Relaxed structures: AgC2O2

The amount of P in AgC2O2 was varied, by putting it in place of one C atom (site 2 of 2) in cells of 40 and 20 atoms. In each cell the atoms and the lattice relaxed.

P substituting for C (site 2 of 2) in AgC2O2 (P21/c), 6.25% P, spin-polarized, relaxed in PBEsol (VASP):
40
Lattice="6.8594 0.0618 -0.0317 -0.0786 -8.0903 -0.0134 -3.2232 -0.0443 -9.8014" pbc="T T T"
C 0.388 -7.149 -9.625
P 3.6 -6.627 -9.427
O 0.891 -6.01 -9.413
O -1.961 -5.832 -9.443
Ag 2.786 -3.435 -8.77
C 0.379 -0.289 -8.82
C 3.752 -0.256 -8.776
Ag -0.493 -3.571 -8.655
O 4.048 -0.829 -7.694
O 0.691 -0.697 -7.67
O 2.963 -4.739 -7.111
O -0.409 -4.866 -7.002
Ag 4.131 -7.699 -5.985
Ag 0.881 -7.548 -6.015
C 3.268 -4.341 -5.954
C -0.138 -4.405 -5.864
O -0.771 -2.012 -5.389
O 2.629 -1.98 -5.35
C 3.143 -3.118 -5.156
C -0.275 -3.145 -5.135
C 3.885 -5.02 -4.802
C 0.498 -5.014 -4.69
O 4.327 -6.173 -4.559
O 0.982 -6.15 -4.439
C 3.784 -3.781 -4.02
C 0.383 -3.738 -3.972
Ag -0.701 -0.658 -3.801
Ag 2.608 -0.631 -3.739
O 4.096 -3.354 -2.875
O 0.72 -3.223 -2.87
O -0.729 -7.45 -2.204
O 2.733 -7.408 -2.138
Ag 4.179 -4.59 -1.193
Ag 1.058 -4.365 -1.16
C 3.019 -7.795 -0.974
C 6.394 -7.666 -1.04
O 6.067 -1.96 -0.496
O 2.609 -2.107 -0.399
C 3.017 -0.936 -0.17
C 6.438 -0.765 -0.2

P substituting for C (site 2 of 2) in AgC2O2 (P21/c), 12.5% P, relaxed in PBEsol (VASP):
20
Lattice="3.3386 0.0342 -0.0757 0.0856 8.2002 0.0297 -0.3755 0.0326 9.968" pbc="T T T"
P 3.25 1.467 0.267
O 1.297 2.266 0.413
C 0.094 7.958 1.09
Ag 2.75 4.822 1.173
O 0.345 7.444 2.219
O 2.855 3.398 2.716
Ag 0.481 0.441 3.917
C 3.044 3.782 3.903
O 2.356 6.138 4.442
C 2.857 5.002 4.674
C 0.252 3.075 5.167
O 0.678 1.917 5.411
C 0.118 4.337 5.925
Ag 2.374 7.434 6.084
O 0.403 4.837 7.042
O 2.372 0.558 7.636
C 2.588 0.333 8.851
Ag 0.663 3.956 8.959
O 2.371 6.153 9.504
C 2.676 7.387 9.752
